Relaxed structures: I4/mcm Pt3Ge(101) on P21/c MoO2(010)

1 cell of Pt3Ge(101) on 1 of MoO2(010), with [010] along [100]; the film is strained by +1.1% and −0.4% in the plane and +0.4% along its normal. The learned potential PET-MAD placed the film on the substrate, for up to three pairs of terminations. DFT then relaxed up to 6 Å on each side of the interface, with the rest of the substrate held and the rest of the film rigid, and the same atoms of each slab alone.

The interface (6 Ge, 10 Mo, 20 O and 18 Pt atoms), relaxed in r2SCAN+rVV10:
54
Lattice="5.5338 0 0 -2.6986 4.8711 0 0 0 38.4" pbc="T T F"
O 0.161 0.01 6.588
O -0.855 2.703 6.882
Mo 4.905 1.095 7.935
Mo -1.967 3.765 8.031
O 3.235 1.938 8.8
O 1.826 4.236 8.865
O 0.453 1.832 9.258
O -0.8 4.432 9.329
Mo 2.061 1.383 10.351
Mo 0.754 3.479 10.411
O 3.636 0.439 11.292
O 2.386 3.035 11.405
O 0.956 0.585 11.711
O -0.492 2.874 11.799
Mo 4.865 1.039 12.753
Mo -2.03 3.832 12.829
O 3.299 1.975 13.703
O 1.832 4.253 13.798
O 0.429 1.818 14.186
O -0.821 4.411 14.279
Mo 2.1 1.398 15.174
Mo 0.762 3.478 15.259
O 3.696 0.486 16.084
O 2.488 3.078 16.148
O 1.07 0.658 16.698
O -0.406 2.922 16.765
Mo 4.89 1.045 17.595
Mo -2.085 3.845 17.659
O 3.165 1.876 18.347
O 1.624 4.172 18.342
Ge 2.442 1.524 19.983
Pt 0.033 1.551 20.134
Pt -1.255 4.061 20.151
Pt 1.484 3.972 20.37
Pt 3.71 1.727 22.104
Pt 2.996 4.391 22.646
Ge -0.058 4.457 22.606
Pt 1.064 2.287 22.685
Pt -1.018 3.135 24.604
Ge 0.106 0.985 24.695
Pt 2.7 1.021 24.722
Pt 1.726 3.675 25.044
Pt 1.02 0.012 26.781
Pt 0.089 2.679 27.124
Ge 2.661 2.711 27.148
Pt 3.77 0.537 27.249
Pt 1.679 1.372 29.094
Pt 2.673 4.108 29.212
Ge 0.186 4.123 29.377
Pt -0.995 1.962 29.593
Pt 1.12 2.992 31.407
Pt 2.905 0.797 31.502
Pt -1.742 3.683 31.666
Ge -0.181 0.931 31.82

The strained slab of I4/mcm Pt3Ge(101) alone (6 Ge and 18 Pt atoms), relaxed in r2SCAN+rVV10:
24
Lattice="5.5338 0 0 -2.6986 4.8711 0 0 0 25.6" pbc="T T F"
Ge 3.008 2.784 6.945
Pt 4.557 0.032 7.056
Pt -0.071 2.871 7.202
Pt 1.739 0.696 7.299
Pt 3.874 1.724 9.165
Ge -0.006 4.411 9.3
Pt 2.996 4.436 9.506
Pt 1.174 2.251 9.627
Pt -0.928 3.226 11.46
Ge 0.142 1.022 11.601
Pt 2.785 1.031 11.631
Pt 1.814 3.682 11.922
Pt 1.108 0.02 13.658
Pt 0.177 2.686 14.001
Ge 2.749 2.718 14.026
Pt 3.858 0.544 14.126
Pt 1.767 1.38 15.972
Pt 2.762 4.115 16.089
Ge 0.274 4.13 16.255
Pt -0.906 1.97 16.47
Pt 1.208 2.999 18.285
Pt 2.994 0.804 18.38
Pt -1.654 3.69 18.543
Ge -0.093 0.938 18.697
